Relaxed crystal structures

BSe (P63/mmc), relaxed in HSE06+D3:
{"group": "P6_3/mmc", "cell": {"a": 3.205, "c": 13.885}, "sites": [["B", "4f", "1/3", "2/3", 0.1887], ["Se", "4f", "1/3", "2/3", 0.6224]]}

SiP (P63/mmc), relaxed in HSE06+D3:
{"group": "P6_3/mmc", "cell": {"a": 3.476, "c": 14.784}, "sites": [["Si", "4f", "1/3", "2/3", 0.1708], ["P", "4f", "1/3", "2/3", 0.6031]]}

CH (P63/mmc), relaxed in r2SCAN+rVV10:
{"group": "P6_3/mmc", "cell": {"a": 2.524, "c": 9.799}, "sites": [["C", "4f", "1/3", "2/3", 0.0234], ["H", "4f", "1/3", "2/3", 0.1362]]}

Li2C2 (P63/mmc), relaxed in r2SCAN+rVV10:
{"group": "P6_3/mmc", "cell": {"a": 3.715, "c": 8.121}, "sites": [["C", "4f", "1/3", "2/3", 0.1733], ["Li", "4f", "1/3", "2/3", 0.5947]]}

SiN (P63/mmc), relaxed in HSE06+D3:
{"group": "P6_3/mmc", "cell": {"a": 2.868, "c": 12.533}, "sites": [["Si", "4f", "1/3", "2/3", 0.154], ["N", "4f", "1/3", "2/3", 0.6114]]}
